Relaxed structures: C2/c Ta2O5(100) on Pnma YScO3(110)

2 cells of Ta2O5(100) on 1 of YScO3(110), with [001] along [001]; the film is strained by +0.7% and −1.7% in the plane and +0.4% along its normal. The learned potential PET-MAD placed the film on the substrate, for up to three pairs of terminations. DFT then relaxed up to 6 Å on each side of the interface, with the rest of the substrate held and the rest of the film rigid, and the same atoms of each slab alone.

The interface (108 O, 16 Sc, 24 Ta and 16 Y atoms), relaxed in r2SCAN+rVV10:
164
Lattice="5.4169 0 0 0 9.7409 0 0 0 50.4" pbc="T T F"
Y 5.351 0.507 6.622
O 0.87 8.279 6.71
O 3.27 0.289 6.789
O 4.695 2.626 7.123
Sc 2.883 2.087 7.79
Sc 0.089 6.872 7.82
O 1.099 0.922 8.379
Y 2.494 8.783 8.497
O 2.053 3.748 8.575
O 4.571 5.413 8.903
O 1.664 6.723 8.955
O 4.662 8.279 9.016
Y 5.416 3.352 9.108
O 3.737 1.365 9.447
Sc 2.766 5.18 9.877
Sc 0 0.304 10.094
O 1.646 8.969 10.596
O 0.691 2.084 10.919
Y 0.113 6.918 10.88
O 3.753 3.736 11.098
O 1.099 4.944 11.208
O 3.413 6.603 11.403
Y 2.809 1.744 11.469
O 4.366 9.477 11.741
Sc 0 3.511 12.298
Sc 2.708 8.382 12.298
O 1.025 7.305 12.878
O 2.006 0.429 13.191
Y 2.606 5.322 13.16
O 4.392 2.051 13.408
O 1.683 3.296 13.502
Y 5.314 0.025 13.749
O 4.715 4.917 13.719
O 3.734 7.782 14.032
Sc 2.708 1.835 14.612
Sc 0 6.705 14.612
O 1.683 5.629 15.192
Y 0.102 3.646 15.474
O 0.702 8.494 15.505
O 3.734 0.374 15.722
O 1.025 1.619 15.816
O 3.41 3.241 16.033
Y 2.811 8.089 16.063
O 4.392 6.106 16.346
Sc 0 0.159 16.926
Sc 2.708 5.029 16.926
O 1.025 3.952 17.506
Y 2.606 1.969 17.788
O 2.006 6.817 17.819
O 4.392 8.439 18.036
O 1.683 9.684 18.13
O 4.715 1.565 18.347
Y 5.314 6.413 18.377
O 3.734 4.43 18.66
Sc 0 3.353 19.24
Sc 2.708 8.223 19.24
O 1.66 2.268 19.814
Y 0.118 0.266 20.091
O 0.705 5.121 20.15
O 3.8 6.789 20.366
O 1.054 8 20.464
O 3.401 9.666 20.581
Y 2.828 4.787 20.706
O 4.349 2.804 20.945
Sc 2.719 1.678 21.458
Sc 0.05 6.492 21.679
O 1.034 0.696 22.136
Y 2.713 8.305 22.304
O 2.002 3.427 22.611
O 1.896 6.23 22.562
O 4.381 4.983 22.665
O 4.764 7.945 22.949
Y 5.263 2.938 22.994
O 3.935 1.048 23.072
Sc 2.732 4.92 23.813
Sc 0.128 9.541 23.801
O 1.97 8.959 24.196
Y 2.77 1.257 24.845
O 0.617 1.726 24.872
O 3.662 3.342 24.877
O 1.822 5.061 25.835
O 4.43 0.214 26.026
O 4.55 5.424 26.194
O 1.887 0.012 26.62
Ta 3.363 3.99 26.738
Ta 0.504 1.418 26.867
O 2.072 2.527 26.932
Ta 0.672 6.174 27.036
O 5.107 7.771 27.133
O 2.354 7.178 27.189
Ta 3.383 8.719 27.212
O 4.786 2.855 27.317
O 3.046 4.526 28.641
O 0.354 0.7 28.7
O 0.444 5.487 28.751
O 3.261 9.448 28.903
O 3.94 2.316 30.09
O 1.241 2.878 30.08
O 3.943 7.143 30.092
O 1.234 7.761 30.064
Ta 0.06 1.35 30.437
Ta 2.78 3.851 30.383
Ta 0.062 6.217 30.501
Ta 2.748 8.68 30.573
O 1.815 0.505 31.297
O 4.536 4.667 31.276
O 1.838 5.395 31.287
O 4.55 9.528 31.316
O 0.156 2.225 32.408
O 2.858 2.943 32.413
O 0.156 7.096 32.408
O 2.858 7.813 32.413
Ta 1.917 1.399 33.23
Ta 4.637 3.792 33.223
Ta 1.917 6.269 33.23
Ta 4.637 8.662 33.223
O 3.452 0.442 33.61
O 0.75 4.722 33.617
O 3.452 5.312 33.61
O 0.75 9.593 33.617
O 1.548 2.087 34.969
O 4.294 3.079 34.966
O 1.548 6.957 34.969
O 4.294 7.95 34.966
O 5.081 0.444 36.316
O 2.378 4.719 36.324
O 5.081 5.314 36.316
O 2.378 9.589 36.324
Ta 1.195 1.372 36.708
Ta 3.915 3.767 36.702
Ta 1.195 6.242 36.708
Ta 3.915 8.637 36.702
O 2.977 2.219 37.521
O 0.261 2.938 37.524
O 2.977 7.09 37.521
O 0.261 7.808 37.524
O 1.3 0.508 38.638
O 4.015 4.66 38.633
O 1.3 5.378 38.638
O 4.015 9.531 38.633
Ta 3.079 1.347 39.449
Ta 3.079 6.217 39.449
Ta 0.368 3.816 39.453
Ta 0.368 8.686 39.453
O 4.614 2.278 39.847
O 1.907 2.886 39.838
O 4.614 7.148 39.847
O 1.907 7.756 39.838
O 2.712 0.661 41.183
O 0.004 4.501 41.188
O 2.712 5.531 41.183
O 0.004 9.372 41.188
Ta 2.607 1.234 42.984
O 1.061 2.397 43.01
O 3.77 2.759 43.01
Ta 5.316 3.926 42.987
Ta 2.607 6.104 42.984
O 1.061 7.268 43.01
O 3.77 7.63 43.01
Ta 5.316 8.796 42.987
O 4.106 0.321 43.794
O 1.4 4.835 43.793
O 4.106 5.191 43.794
O 1.4 9.705 43.793

The strained slab of C2/c Ta2O5(100) alone (60 O and 24 Ta atoms), relaxed in r2SCAN+rVV10:
84
Lattice="5.4169 0 0 0 9.7409 0 0 0 30.72" pbc="T T F"
O 1.733 4.865 6.533
O 4.441 5.177 6.533
O 4.446 0.365 6.551
O 1.739 9.679 6.551
O 2.071 2.414 7.245
O 4.779 7.63 7.245
Ta 0.542 1.24 7.345
Ta 3.251 3.934 7.344
Ta 0.543 6.108 7.342
Ta 3.251 8.803 7.347
O 4.781 2.764 7.457
O 2.072 7.279 7.457
O 0.464 0.656 9.142
O 3.108 4.51 9.139
O 0.4 5.529 9.136
O 3.173 9.383 9.146
O 3.961 2.281 10.495
O 1.251 2.887 10.498
O 3.958 7.151 10.504
O 1.253 7.757 10.489
Ta 0.087 1.347 10.875
Ta 2.792 3.822 10.881
Ta 0.086 6.219 10.878
Ta 2.793 8.694 10.879
O 1.854 0.509 11.696
O 4.563 4.654 11.692
O 1.851 5.381 11.694
O 4.566 9.526 11.694
O 0.176 2.224 12.807
O 2.878 2.942 12.812
O 0.176 7.094 12.807
O 2.878 7.812 12.812
Ta 1.937 1.398 13.63
Ta 4.657 3.791 13.622
Ta 1.937 6.268 13.63
Ta 4.657 8.661 13.622
O 3.472 0.441 14.009
O 0.77 4.721 14.016
O 3.472 5.311 14.009
O 0.77 9.591 14.016
O 1.567 2.085 15.368
O 4.314 3.078 15.365
O 1.567 6.956 15.368
O 4.314 7.949 15.365
O 5.101 0.442 16.715
O 2.397 4.718 16.723
O 5.101 5.313 16.715
O 2.397 9.588 16.723
Ta 1.215 1.37 17.107
Ta 3.935 3.765 17.101
Ta 1.215 6.241 17.107
Ta 3.935 8.636 17.101
O 2.997 2.218 17.92
O 0.281 2.937 17.924
O 2.997 7.088 17.92
O 0.281 7.807 17.924
O 1.32 0.506 19.038
O 4.035 4.659 19.032
O 1.32 5.377 19.038
O 4.035 9.529 19.032
Ta 3.099 1.346 19.848
Ta 3.099 6.216 19.848
Ta 0.388 3.814 19.852
Ta 0.388 8.685 19.852
O 4.634 2.276 20.246
O 1.927 2.885 20.238
O 4.634 7.147 20.246
O 1.927 7.755 20.238
O 2.732 0.659 21.583
O 0.024 4.5 21.587
O 2.732 5.53 21.583
O 0.024 9.371 21.587
Ta 2.627 1.232 23.383
O 1.081 2.396 23.409
O 3.789 2.758 23.409
Ta 5.336 3.925 23.386
Ta 2.627 6.103 23.383
O 1.081 7.267 23.409
O 3.789 7.628 23.409
Ta 5.336 8.795 23.386
O 4.126 0.319 24.194
O 1.42 4.833 24.192
O 4.126 5.19 24.194
O 1.42 9.704 24.192

The interface (108 O, 16 Sc, 24 Ta and 16 Y atoms), relaxed in r2SCAN+rVV10:
164
Lattice="5.4169 0 0 0 9.7409 0 0 0 50.4" pbc="T T F"
O 0.704 5.636 6.621
Y 2.659 5.24 7.187
O 3.444 7.277 7.152
O 3.901 3.228 7.331
Sc 5.254 6.801 7.87
Sc 2.573 2.067 8.15
O 1.339 0.5 8.37
O 1.793 3.787 8.84
Y 2.679 8.495 8.851
O 4.268 5.472 9.104
O 1.553 6.61 9.205
Y 5.088 3.46 9.265
O 4.783 8.318 9.366
O 3.813 1.438 9.573
Sc 0.12 0.326 10.128
Sc 2.597 5.182 10.303
O 1.699 8.982 10.863
O 0.749 2.133 11.019
Y 0.076 7.031 11.098
O 3.719 3.709 11.309
O 1.009 5.007 11.539
O 3.377 6.596 11.647
Y 2.847 1.656 11.68
O 4.395 9.485 11.93
Sc 0 3.511 12.538
Sc 2.708 8.382 12.538
O 1.025 7.305 13.118
O 2.006 0.429 13.431
Y 2.606 5.322 13.4
O 4.392 2.051 13.648
O 1.683 3.296 13.742
Y 5.314 0.025 13.99
O 4.715 4.917 13.959
O 3.734 7.782 14.272
Sc 2.708 1.835 14.852
Sc 0 6.705 14.852
O 1.683 5.629 15.432
Y 0.102 3.646 15.714
O 0.702 8.494 15.745
O 3.734 0.374 15.962
O 1.025 1.619 16.056
O 3.41 3.241 16.273
Y 2.811 8.089 16.304
O 4.392 6.106 16.586
Sc 0 0.159 17.166
Sc 2.708 5.029 17.166
O 1.025 3.952 17.746
Y 2.606 1.969 18.029
O 2.006 6.817 18.059
O 4.392 8.439 18.276
O 1.683 9.684 18.37
O 4.715 1.565 18.587
Y 5.314 6.413 18.618
O 3.734 4.43 18.9
Sc 0 3.353 19.48
Sc 2.708 8.223 19.48
O 1.702 2.284 20.065
O 0.689 5.17 20.346
Y 0.094 0.372 20.401
O 3.741 6.736 20.502
O 1.017 8.065 20.75
Y 2.787 4.708 20.845
O 3.394 9.614 20.973
O 4.462 2.669 21.194
Sc 5.335 6.555 21.741
Sc 2.775 1.686 21.859
O 1.014 0.665 22.544
O 1.994 3.441 22.578
O 4.375 4.975 22.724
Y 2.426 8.413 22.732
O 1.659 6.341 22.924
O 4.574 7.972 23.217
Y 5.385 3.064 23.322
O 3.865 1.353 23.586
Sc 2.672 4.869 23.908
Sc 5.185 9.704 24.104
O 1.371 8.686 24.725
O 0.983 4.518 24.914
Y 0.227 6.582 24.865
O 3.592 5.951 25.172
O 4.67 3.007 25.964
O 1.992 2.374 26.096
O 5.156 0.541 26.228
O 4.656 7.846 26.399
O 1.741 7.115 26.603
Ta 3.558 1.691 26.842
Ta 0.869 3.869 26.884
Ta 0.967 8.847 26.869
O 2.601 0.023 27.079
Ta 3.495 6.382 27.098
O 5.186 5.39 27.199
O 2.499 4.73 27.345
O 3.464 2.195 28.642
O 0.616 3.209 28.699
O 0.645 8.441 28.697
O 3.405 7.231 28.836
O 1.472 5.546 30.045
O 4.17 0.079 30.13
O 1.478 0.729 30.122
O 4.191 4.934 30.074
Ta 0.326 3.999 30.413
Ta 3.031 1.63 30.458
Ta 3.01 6.479 30.503
Ta 0.305 8.896 30.49
O 4.799 2.459 31.278
O 2.099 3.197 31.263
O 4.801 7.321 31.284
O 2.068 8.052 31.288
O 0.408 0.029 32.395
O 3.11 0.747 32.4
O 0.408 4.9 32.395
O 3.11 5.618 32.4
Ta 4.889 1.596 33.21
Ta 2.17 4.074 33.218
Ta 4.889 6.466 33.21
Ta 2.17 8.944 33.218
O 1.002 2.526 33.604
O 3.704 3.116 33.597
O 1.002 7.397 33.604
O 3.704 7.987 33.597
O 4.546 0.883 34.953
O 1.8 4.761 34.956
O 4.546 5.754 34.953
O 1.8 9.632 34.956
O 2.63 2.523 36.311
O 5.334 3.118 36.303
O 2.63 7.394 36.311
O 5.334 7.989 36.303
Ta 4.168 1.571 36.689
Ta 1.447 4.046 36.695
Ta 4.168 6.441 36.689
Ta 1.447 8.916 36.695
O 3.23 0.023 37.508
O 0.513 0.742 37.512
O 3.23 4.894 37.508
O 0.513 5.612 37.512
O 4.267 2.464 38.62
O 1.552 3.182 38.626
O 4.267 7.335 38.62
O 1.552 8.053 38.626
Ta 0.62 1.62 39.44
Ta 3.331 4.021 39.436
Ta 0.62 6.49 39.44
Ta 3.331 8.892 39.436
O 4.867 0.082 39.834
O 2.159 0.69 39.825
O 4.867 4.952 39.834
O 2.159 5.561 39.825
O 0.257 2.305 41.175
O 2.965 3.335 41.171
O 0.257 7.176 41.175
O 2.965 8.206 41.171
O 1.313 0.202 42.997
O 4.022 0.563 42.997
Ta 0.152 1.73 42.974
Ta 2.859 3.908 42.971
O 1.313 5.072 42.997
O 4.022 5.434 42.997
Ta 0.152 6.601 42.974
Ta 2.859 8.779 42.971
O 1.652 2.639 43.78
O 4.359 2.995 43.782
O 1.652 7.509 43.78
O 4.359 7.865 43.782
